Relaxed structures from a DFT study of HNEt2 adsorbed on bare cubic TaN(100), distorted

They can include metastable forms and reference structures, such as a clean host or a free molecule. Learned potentials proposed many of the starting structures, and made any amorphous part.

A slab (C4H11N49Ta48), relaxed in r2SCAN+rVV10 with the first 32 atoms held:
112
Lattice="12.4087 0 0 0 12.4087 0 0 0 26" pbc="T T F"
N 0 0 5
N 3.102 0 5
N 6.204 0 5
N 9.306 0 5
Ta 1.551 1.551 5
Ta 4.653 1.551 5
Ta 7.755 1.551 5
Ta 10.858 1.551 5
N 0 3.102 5
N 3.102 3.102 5
N 6.204 3.102 5
N 9.306 3.102 5
Ta 1.551 4.653 5
Ta 4.653 4.653 5
Ta 7.755 4.653 5
Ta 10.858 4.653 5
N 0 6.204 5
N 3.102 6.204 5
N 6.204 6.204 5
N 9.306 6.204 5
Ta 1.551 7.755 5
Ta 4.653 7.755 5
Ta 7.755 7.755 5
Ta 10.858 7.755 5
N 0 9.306 5
N 3.102 9.306 5
N 6.204 9.306 5
N 9.306 9.306 5
Ta 1.551 10.858 5
Ta 4.653 10.858 5
Ta 7.755 10.858 5
Ta 10.858 10.858 5
N 4.593 1.374 7.101
N 10.843 1.377 7.142
N 1.605 1.74 7.106
N 7.769 1.718 7.147
Ta 9.453 3.104 7.114
N 1.592 4.469 7.095
N 7.758 4.476 7.13
N 10.855 4.823 7.143
N 4.657 4.855 7.071
Ta 9.169 6.198 7.122
N 4.636 7.551 7.095
N 10.849 7.581 7.146
N 1.61 7.929 7.109
N 7.772 7.926 7.131
Ta 9.455 9.304 7.114
N 1.604 10.664 7.104
N 7.764 10.68 7.147
N 4.6 11.039 7.103
N 10.851 11.025 7.143
Ta 9.158 12.4 7.113
Ta 3.322 3.13 7.174
Ta 6.047 3.103 7.216
Ta 12.323 3.098 7.227
Ta 0.155 6.205 7.188
Ta 2.909 6.191 7.167
Ta 3.318 9.29 7.151
Ta 6.065 9.302 7.207
Ta 12.33 9.302 7.228
Ta 0.146 12.407 7.189
Ta 2.882 12.407 7.157
Ta 6.286 12.405 7.228
Ta 6.315 6.195 7.27
Ta 4.781 1.434 9.226
Ta 7.632 1.428 9.244
Ta 1.433 1.632 9.224
Ta 10.985 1.663 9.241
Ta 10.983 4.535 9.242
Ta 1.414 4.571 9.213
Ta 7.661 4.759 9.223
Ta 7.673 7.663 9.23
Ta 1.429 7.84 9.225
Ta 4.763 7.764 9.205
Ta 10.994 7.87 9.244
Ta 10.992 10.739 9.243
Ta 1.443 10.772 9.224
Ta 4.778 10.919 9.223
Ta 7.638 10.967 9.245
Ta 4.729 4.675 9.295
N 3.065 6.209 9.333
N 9.303 12.406 9.348
N 3.122 3.078 9.378
N 9.318 3.097 9.351
N 9.316 6.201 9.361
N 3.145 9.315 9.393
N 9.323 9.309 9.357
N 3.071 12.401 9.357
N 6.253 3.076 9.537
N 12.384 6.206 9.541
N 12.381 12.404 9.541
N 6.256 9.311 9.583
N 6.174 6.238 9.734
N 0.02 3.099 9.933
N 0.027 9.308 9.936
N 6.188 12.396 9.934
H 4.526 3.356 11.573
N 4.599 4.376 11.618
H 2.525 4.602 11.637
H 6.658 4.235 11.83
H 3.598 6.91 11.784
C 3.361 4.83 12.31
C 5.828 4.668 12.398
H 5.975 5.748 12.398
C 3.363 6.301 12.661
H 2.369 6.591 13.006
H 3.201 4.225 13.208
H 4.075 6.539 13.451
H 5.647 3.017 13.788
C 5.833 4.094 13.804
H 6.813 4.254 14.256
H 5.09 4.561 14.452

A slab (C4H11N49Ta48), relaxed in r2SCAN+rVV10 with the first 32 atoms held:
112
Lattice="12.4087 0 0 0 12.4087 0 0 0 26" pbc="T T F"
N 0 0 5
N 3.102 0 5
N 6.204 0 5
N 9.306 0 5
Ta 1.551 1.551 5
Ta 4.653 1.551 5
Ta 7.755 1.551 5
Ta 10.858 1.551 5
N 0 3.102 5
N 3.102 3.102 5
N 6.204 3.102 5
N 9.306 3.102 5
Ta 1.551 4.653 5
Ta 4.653 4.653 5
Ta 7.755 4.653 5
Ta 10.858 4.653 5
N 0 6.204 5
N 3.102 6.204 5
N 6.204 6.204 5
N 9.306 6.204 5
Ta 1.551 7.755 5
Ta 4.653 7.755 5
Ta 7.755 7.755 5
Ta 10.858 7.755 5
N 0 9.306 5
N 3.102 9.306 5
N 6.204 9.306 5
N 9.306 9.306 5
Ta 1.551 10.858 5
Ta 4.653 10.858 5
Ta 7.755 10.858 5
Ta 10.858 10.858 5
N 4.594 1.373 7.101
N 10.842 1.378 7.142
N 1.604 1.74 7.106
N 7.769 1.718 7.147
Ta 9.45 3.106 7.114
N 1.592 4.469 7.095
N 7.756 4.477 7.13
N 10.856 4.823 7.143
N 4.654 4.855 7.073
Ta 9.169 6.197 7.122
N 4.632 7.553 7.094
N 10.848 7.581 7.146
N 1.609 7.931 7.108
N 7.772 7.925 7.131
Ta 9.453 9.304 7.114
N 1.604 10.664 7.104
N 7.763 10.68 7.148
N 4.602 11.04 7.102
N 10.852 11.025 7.144
Ta 9.16 12.399 7.113
Ta 3.322 3.128 7.173
Ta 6.045 3.103 7.214
Ta 12.323 3.099 7.228
Ta 0.155 6.205 7.188
Ta 2.907 6.192 7.167
Ta 3.319 9.291 7.153
Ta 6.064 9.301 7.205
Ta 12.33 9.302 7.228
Ta 0.147 12.407 7.19
Ta 2.882 12.407 7.158
Ta 6.287 12.405 7.229
Ta 6.31 6.196 7.268
Ta 4.78 1.431 9.226
Ta 7.63 1.426 9.243
Ta 1.431 1.631 9.225
Ta 10.984 1.664 9.241
Ta 10.983 4.536 9.243
Ta 1.414 4.569 9.214
Ta 7.66 4.76 9.225
Ta 4.768 7.749 9.206
Ta 7.671 7.66 9.233
Ta 1.43 7.841 9.224
Ta 10.994 7.869 9.244
Ta 10.991 10.739 9.244
Ta 1.442 10.774 9.223
Ta 4.777 10.919 9.223
Ta 7.637 10.966 9.245
Ta 4.733 4.683 9.297
N 3.065 6.21 9.334
N 9.302 12.405 9.348
N 3.121 3.081 9.375
N 9.317 3.097 9.351
N 9.315 6.2 9.361
N 3.145 9.313 9.388
N 9.323 9.308 9.357
N 3.069 12.401 9.358
N 6.251 3.076 9.531
N 12.384 6.205 9.541
N 12.379 12.405 9.542
N 6.255 9.309 9.577
N 6.184 6.236 9.761
N 0.019 3.099 9.933
N 0.027 9.308 9.934
N 6.188 12.396 9.934
H 4.388 3.374 11.564
N 4.569 4.379 11.619
H 2.528 4.817 11.64
H 6.601 4.029 11.832
H 3.821 7.003 11.783
C 3.384 4.955 12.312
C 5.82 4.538 12.404
H 6.074 5.599 12.415
C 3.533 6.419 12.661
H 2.575 6.807 13.013
H 3.166 4.371 13.212
H 4.273 6.587 13.444
H 5.46 2.904 13.778
C 5.76 3.955 13.805
H 6.75 4.004 14.259
H 5.071 4.492 14.457

A slab (C4H11N49Ta48), relaxed in r2SCAN+rVV10 with the first 32 atoms held:
112
Lattice="12.4087 0 0 0 12.4087 0 0 0 26" pbc="T T F"
N 0 0 5
N 3.102 0 5
N 6.204 0 5
N 9.306 0 5
Ta 1.551 1.551 5
Ta 4.653 1.551 5
Ta 7.755 1.551 5
Ta 10.858 1.551 5
N 0 3.102 5
N 3.102 3.102 5
N 6.204 3.102 5
N 9.306 3.102 5
Ta 1.551 4.653 5
Ta 4.653 4.653 5
Ta 7.755 4.653 5
Ta 10.858 4.653 5
N 0 6.204 5
N 3.102 6.204 5
N 6.204 6.204 5
N 9.306 6.204 5
Ta 1.551 7.755 5
Ta 4.653 7.755 5
Ta 7.755 7.755 5
Ta 10.858 7.755 5
N 0 9.306 5
N 3.102 9.306 5
N 6.204 9.306 5
N 9.306 9.306 5
Ta 1.551 10.858 5
Ta 4.653 10.858 5
Ta 7.755 10.858 5
Ta 10.858 10.858 5
N 4.594 1.371 7.101
N 10.836 1.383 7.149
N 1.611 1.749 7.107
N 7.776 1.717 7.139
Ta 9.456 3.117 7.118
N 1.596 4.479 7.108
N 7.752 4.479 7.11
N 10.865 4.828 7.134
N 4.662 4.861 7.101
Ta 9.165 6.189 7.128
N 4.651 7.553 7.111
N 10.847 7.59 7.135
N 1.604 7.935 7.108
N 7.78 7.934 7.12
Ta 3.314 9.291 7.147
Ta 9.465 9.321 7.113
N 1.601 10.672 7.105
N 4.598 11.04 7.104
N 10.862 11.038 7.145
Ta 9.159 12.395 7.116
Ta 0.143 0.01 7.193
Ta 2.882 0.004 7.156
Ta 3.314 3.128 7.155
Ta 6.068 3.104 7.218
Ta 12.329 3.1 7.228
Ta 0.154 6.21 7.188
Ta 2.912 6.205 7.154
Ta 6.065 9.306 7.212
Ta 12.329 9.31 7.228
N 7.762 10.68 7.151
Ta 6.287 12.404 7.226
Ta 6.352 6.198 7.28
Ta 7.627 1.41 9.244
Ta 4.769 1.46 9.219
Ta 1.445 1.635 9.226
Ta 10.996 1.663 9.248
Ta 11.01 4.534 9.238
Ta 1.443 4.574 9.221
Ta 4.714 4.626 9.196
Ta 7.66 7.661 9.217
Ta 1.437 7.835 9.221
Ta 4.73 7.782 9.209
Ta 11 7.876 9.238
Ta 10.991 10.748 9.243
Ta 1.443 10.775 9.225
Ta 4.774 10.925 9.226
Ta 7.631 10.962 9.249
Ta 7.676 4.767 9.301
N 3.067 6.204 9.347
N 9.34 6.214 9.325
N 9.324 9.309 9.348
N 9.304 12.403 9.348
N 3.141 3.081 9.413
N 9.33 3.104 9.355
N 3.139 9.323 9.403
N 3.072 12.405 9.358
N 12.388 0.002 9.548
N 6.246 3.078 9.532
N 12.394 6.206 9.541
N 6.243 9.311 9.593
N 6.086 6.215 9.671
N 0.029 3.101 9.932
N 0.025 9.31 9.929
N 6.179 12.402 9.932
H 8.483 7.64 11.419
H 8.505 3.812 11.578
N 7.902 4.639 11.623
H 5.966 3.825 11.735
H 9.689 5.695 11.907
H 6.983 7.048 12.195
C 8.687 5.681 12.343
C 8.07 7.069 12.267
C 6.704 4.245 12.42
H 6.276 5.153 12.846
H 7.389 2.296 13.036
H 8.338 7.662 13.143
H 8.789 5.378 13.39
C 7.029 3.222 13.493
H 6.133 2.98 14.066
H 7.787 3.578 14.194

A slab (C4H11N49Ta48), relaxed in r2SCAN+rVV10 with the first 32 atoms held:
112
Lattice="12.4087 0 0 0 12.4087 0 0 0 26" pbc="T T F"
N 0 0 5
N 3.102 0 5
N 6.204 0 5
N 9.306 0 5
Ta 1.551 1.551 5
Ta 4.653 1.551 5
Ta 7.755 1.551 5
Ta 10.858 1.551 5
N 0 3.102 5
N 3.102 3.102 5
N 6.204 3.102 5
N 9.306 3.102 5
Ta 1.551 4.653 5
Ta 4.653 4.653 5
Ta 7.755 4.653 5
Ta 10.858 4.653 5
N 0 6.204 5
N 3.102 6.204 5
N 6.204 6.204 5
N 9.306 6.204 5
Ta 1.551 7.755 5
Ta 4.653 7.755 5
Ta 7.755 7.755 5
Ta 10.858 7.755 5
N 0 9.306 5
N 3.102 9.306 5
N 6.204 9.306 5
N 9.306 9.306 5
Ta 1.551 10.858 5
Ta 4.653 10.858 5
Ta 7.755 10.858 5
Ta 10.858 10.858 5
N 4.598 1.367 7.093
N 10.837 1.383 7.143
N 1.604 1.741 7.1
N 7.769 1.713 7.143
Ta 9.442 3.114 7.115
N 1.592 4.467 7.092
N 7.747 4.482 7.143
N 4.642 4.85 7.076
N 10.857 4.826 7.145
Ta 9.166 6.192 7.117
N 4.613 7.562 7.101
N 10.844 7.583 7.144
N 1.609 7.935 7.108
N 7.777 7.926 7.129
Ta 9.454 9.31 7.114
N 1.6 10.668 7.103
N 7.763 10.677 7.144
N 4.602 11.042 7.103
N 10.857 11.028 7.145
Ta 9.163 12.395 7.113
Ta 0.148 0.002 7.189
Ta 2.881 0 7.162
Ta 3.324 3.124 7.175
Ta 6.048 3.104 7.22
Ta 12.32 3.101 7.226
Ta 0.154 6.208 7.19
Ta 2.902 6.194 7.169
Ta 3.323 9.3 7.159
Ta 6.06 9.301 7.195
Ta 12.328 9.303 7.229
Ta 6.289 12.401 7.224
Ta 6.291 6.199 7.256
Ta 4.782 1.449 9.215
Ta 7.631 1.417 9.244
Ta 1.423 1.635 9.221
Ta 10.984 1.669 9.241
Ta 10.982 4.537 9.243
Ta 1.415 4.571 9.212
Ta 7.641 4.777 9.248
Ta 4.784 7.694 9.226
Ta 7.652 7.65 9.232
Ta 1.428 7.847 9.225
Ta 10.989 7.873 9.243
Ta 10.986 10.742 9.243
Ta 1.433 10.778 9.222
Ta 4.78 10.935 9.225
Ta 7.631 10.967 9.243
N 9.319 3.099 9.347
Ta 4.73 4.679 9.308
N 3.065 6.218 9.344
N 9.302 12.404 9.348
N 3.115 3.083 9.361
N 9.307 6.201 9.354
N 3.139 9.313 9.362
N 9.321 9.309 9.352
N 3.067 12.404 9.359
N 12.376 0.001 9.542
N 6.263 3.081 9.522
N 12.381 6.208 9.542
N 6.242 9.307 9.554
N 0.019 3.103 9.937
N 6.206 6.235 9.883
N 0.022 9.31 9.932
N 6.195 12.396 9.948
H 4.126 2.071 11.523
N 4.593 4.676 11.67
H 2.82 5.752 11.67
H 5.136 5.538 11.775
H 6.295 3.501 11.898
H 2.635 4.044 12.059
C 3.249 4.93 12.247
C 5.344 3.629 12.415
C 4.605 2.307 12.484
H 5.292 1.498 12.734
H 3.797 2.314 13.218
H 5.564 3.983 13.428
C 3.247 5.288 13.724
H 3.902 6.141 13.919
H 2.237 5.57 14.024
H 3.563 4.461 14.36

A slab (C4H11N49Ta48), relaxed in rev-vdW-DF2 with the first 32 atoms held:
112
Lattice="12.4534 0 0 0 12.4534 0 0 0 26.0936" pbc="T T F"
N 0 0 5.018
N 3.113 0 5.018
N 6.226 0 5.018
N 9.339 0 5.018
Ta 1.557 1.557 5.018
Ta 4.67 1.557 5.018
Ta 7.783 1.557 5.018
Ta 10.897 1.557 5.018
N 0 3.113 5.018
N 3.113 3.113 5.018
N 6.226 3.113 5.018
N 9.339 3.113 5.018
Ta 1.557 4.67 5.018
Ta 4.67 4.67 5.018
Ta 7.783 4.67 5.018
Ta 10.897 4.67 5.018
N 0 6.226 5.018
N 3.113 6.226 5.018
N 6.226 6.226 5.018
N 9.339 6.226 5.018
Ta 1.557 7.783 5.018
Ta 4.67 7.783 5.018
Ta 7.783 7.783 5.018
Ta 10.897 7.783 5.018
N 0 9.339 5.018
N 3.113 9.339 5.018
N 6.226 9.339 5.018
N 9.339 9.339 5.018
Ta 1.557 10.897 5.018
Ta 4.67 10.897 5.018
Ta 7.783 10.897 5.018
Ta 10.897 10.897 5.018
N 4.635 1.377 7.138
N 1.587 1.737 7.147
N 1.579 4.489 7.137
N 4.67 4.854 7.113
N 4.648 7.599 7.147
N 1.581 10.714 7.146
Ta 0.131 0.001 7.228
Ta 2.919 -0.001 7.18
N 10.88 1.388 7.166
N 7.792 1.717 7.165
Ta 3.3 3.13 7.2
Ta 9.477 3.116 7.16
N 7.779 4.501 7.157
N 10.888 4.837 7.166
Ta 0.134 6.227 7.228
Ta 2.939 6.215 7.187
Ta 9.198 6.223 7.165
N 10.885 7.612 7.164
N 1.592 7.953 7.152
N 7.795 7.953 7.155
Ta 3.297 9.338 7.177
Ta 6.099 9.339 7.243
Ta 9.482 9.338 7.165
N 7.79 10.725 7.165
N 4.638 11.078 7.15
N 10.894 11.059 7.165
Ta 9.199 12.444 7.159
Ta 6.083 3.118 7.26
Ta 12.353 3.111 7.251
Ta 6.329 6.223 7.278
Ta 12.359 9.333 7.257
Ta 6.325 12.447 7.253
Ta 4.764 1.513 9.252
Ta 7.692 1.46 9.272
Ta 1.46 1.599 9.266
Ta 10.997 1.643 9.276
Ta 1.444 4.626 9.251
Ta 4.719 4.642 9.345
Ta 10.994 4.583 9.278
Ta 7.715 4.764 9.269
Ta 7.71 7.72 9.27
Ta 1.461 7.83 9.268
Ta 4.766 7.812 9.27
Ta 10.994 7.87 9.277
Ta 10.996 10.812 9.277
Ta 1.471 10.858 9.264
Ta 4.761 10.906 9.269
Ta 7.693 10.966 9.276
N 3.121 3.092 9.44
N 9.342 3.109 9.412
N 3.078 6.236 9.389
N 9.354 6.229 9.419
N 3.144 9.346 9.443
N 9.342 9.345 9.427
N 3.08 12.449 9.415
N 9.346 12.45 9.41
N 6.286 3.095 9.576
N 12.431 6.23 9.599
N 6.267 9.345 9.646
N 12.43 12.452 9.6
N 6.196 6.247 9.713
N 0.023 3.112 9.835
N 0.028 9.343 9.819
N 6.197 12.441 9.798
H 4.303 2.044 11.691
N 4.669 4.735 11.714
H 2.886 5.815 11.714
H 5.214 5.612 11.765
H 6.395 3.57 11.944
H 2.715 4.12 12.202
C 3.338 5.02 12.324
C 5.451 3.722 12.488
C 4.726 2.398 12.651
H 5.421 1.629 13.014
H 3.88 2.457 13.352
H 5.704 4.132 13.48
C 3.384 5.462 13.782
H 4.045 6.334 13.909
H 2.375 5.762 14.1
H 3.724 4.669 14.462

A slab (C4H11N49Ta48), relaxed in vdW-DF2 with the first 32 atoms held:
112
Lattice="12.7711 0 0 0 12.7711 0 0 0 26.7592" pbc="T T F"
N 0 0 5.146
N 3.193 0 5.146
N 6.385 0 5.146
N 9.578 0 5.146
Ta 1.596 1.596 5.146
Ta 4.789 1.596 5.146
Ta 7.981 1.596 5.146
Ta 11.175 1.596 5.146
N 0 3.193 5.146
N 3.193 3.193 5.146
N 6.385 3.193 5.146
N 9.578 3.193 5.146
Ta 1.596 4.789 5.146
Ta 4.789 4.789 5.146
Ta 7.981 4.789 5.146
Ta 11.175 4.789 5.146
N 0 6.385 5.146
N 3.193 6.385 5.146
N 6.385 6.385 5.146
N 9.578 6.385 5.146
Ta 1.596 7.981 5.146
Ta 4.789 7.981 5.146
Ta 7.981 7.981 5.146
Ta 11.175 7.981 5.146
N 0 9.578 5.146
N 3.193 9.578 5.146
N 6.385 9.578 5.146
N 9.578 9.578 5.146
Ta 1.596 11.175 5.146
Ta 4.789 11.175 5.146
Ta 7.981 11.175 5.146
Ta 11.175 11.175 5.146
N 4.729 1.398 7.314
N 1.664 1.806 7.322
Ta 9.644 3.324 7.332
N 1.645 4.624 7.319
N 4.758 4.976 7.3
Ta 9.501 6.253 7.331
N 4.725 7.78 7.322
N 8.047 8.087 7.338
N 1.661 8.187 7.328
Ta 9.661 9.706 7.329
N 1.647 11.009 7.329
N 4.737 11.342 7.328
Ta 9.505 12.642 7.331
Ta 0.184 0.033 7.403
Ta 2.95 0.016 7.377
N 11.12 1.498 7.354
N 8.031 1.692 7.354
Ta 3.439 3.201 7.395
Ta 6.196 3.176 7.437
N 7.885 4.63 7.389
N 11.264 4.949 7.376
Ta 0.183 6.42 7.403
Ta 2.961 6.398 7.387
N 11.119 7.879 7.353
Ta 6.204 9.545 7.404
Ta 3.434 9.566 7.378
N 7.899 11.004 7.382
N 11.27 11.34 7.384
Ta 12.72 3.205 7.504
Ta 6.424 6.361 7.519
Ta 12.723 9.593 7.509
Ta 6.441 12.742 7.501
Ta 4.946 1.438 9.521
Ta 7.844 1.426 9.541
Ta 1.439 1.731 9.546
Ta 11.315 1.754 9.541
Ta 1.423 4.692 9.535
Ta 7.856 7.831 9.527
Ta 1.448 8.12 9.548
Ta 11.323 8.145 9.543
Ta 1.453 11.081 9.549
N 3.186 3.2 9.601
N 9.606 3.186 9.597
Ta 11.303 4.653 9.566
Ta 4.888 4.832 9.643
Ta 7.828 4.933 9.584
N 3.175 6.394 9.585
N 9.546 6.375 9.602
Ta 4.96 7.839 9.553
N 3.2 9.591 9.585
N 9.614 9.582 9.602
Ta 11.318 11.045 9.571
Ta 4.939 11.264 9.551
Ta 7.841 11.303 9.57
N 3.183 12.765 9.589
N 9.556 12.76 9.603
N 12.737 0.024 9.791
N 6.448 3.147 9.793
N 12.73 6.408 9.787
N 6.424 9.557 9.789
N 0.009 3.207 10.301
N 6.418 6.425 10.317
N 0.018 9.593 10.296
N 6.378 12.75 10.309
H 4.161 2.116 12.052
N 4.783 4.822 12.099
H 3.134 6.116 12.102
H 5.43 5.614 12.181
H 6.351 3.441 12.334
H 2.75 4.468 12.577
C 3.474 5.276 12.706
C 5.437 3.69 12.872
C 4.555 2.446 13.019
H 5.147 1.63 13.438
H 3.697 2.615 13.674
H 5.727 4.055 13.862
C 3.557 5.705 14.181
H 4.311 6.485 14.317
H 2.592 6.116 14.486
H 3.793 4.877 14.851
